Relaxed crystal structures

Sc3TlB (Pm-3m), relaxed in PBE:
{"group": "Pm-3m", "cell": {"a": 4.689}, "sites": [["Sc", "3c", 0, 0.5, 0.5], ["Tl", "1a", 0, 0, 0], ["B", "1b", 0.5, 0.5, 0.5]]}

Sc3InB (Pm-3m), relaxed in PBE:
{"group": "Pm-3m", "cell": {"a": 4.688}, "sites": [["Sc", "3c", 0, 0.5, 0.5], ["In", "1a", 0, 0, 0], ["B", "1b", 0.5, 0.5, 0.5]]}

Sc3BSb (Pm-3m), relaxed in PBE:
{"group": "Pm-3m", "cell": {"a": 4.635}, "sites": [["Sc", "3c", 0, 0.5, 0.5], ["Sb", "1a", 0, 0, 0], ["B", "1b", 0.5, 0.5, 0.5]]}

Sc3GeB (Pm-3m), relaxed in PBE:
{"group": "Pm-3m", "cell": {"a": 4.572}, "sites": [["Sc", "3c", 0, 0.5, 0.5], ["Ge", "1a", 0, 0, 0], ["B", "1b", 0.5, 0.5, 0.5]]}

ScNi3B (Pm-3m), relaxed in PBE:
{"group": "Pm-3m", "cell": {"a": 3.916}, "sites": [["Ni", "3c", 0, 0.5, 0.5], ["Sc", "1a", 0, 0, 0], ["B", "1b", 0.5, 0.5, 0.5]]}

Sc3BTe (Pm-3m), relaxed in PBE:
{"group": "Pm-3m", "cell": {"a": 4.652}, "sites": [["Sc", "3c", 0, 0.5, 0.5], ["Te", "1a", 0, 0, 0], ["B", "1b", 0.5, 0.5, 0.5]]}

Sc3BBi (Pm-3m), relaxed in PBE:
{"group": "Pm-3m", "cell": {"a": 4.685}, "sites": [["Sc", "3c", 0, 0.5, 0.5], ["Bi", "1a", 0, 0, 0], ["B", "1b", 0.5, 0.5, 0.5]]}

Ti3SnB (Pm-3m), relaxed in PBE:
{"group": "Pm-3m", "cell": {"a": 4.319}, "sites": [["Ti", "3c", 0, 0.5, 0.5], ["Sn", "1a", 0, 0, 0], ["B", "1b", 0.5, 0.5, 0.5]]}

Zr3BSb (Pm-3m), relaxed in PBE:
{"group": "Pm-3m", "cell": {"a": 4.635}, "sites": [["Zr", "3c", 0, 0.5, 0.5], ["Sb", "1a", 0, 0, 0], ["B", "1b", 0.5, 0.5, 0.5]]}
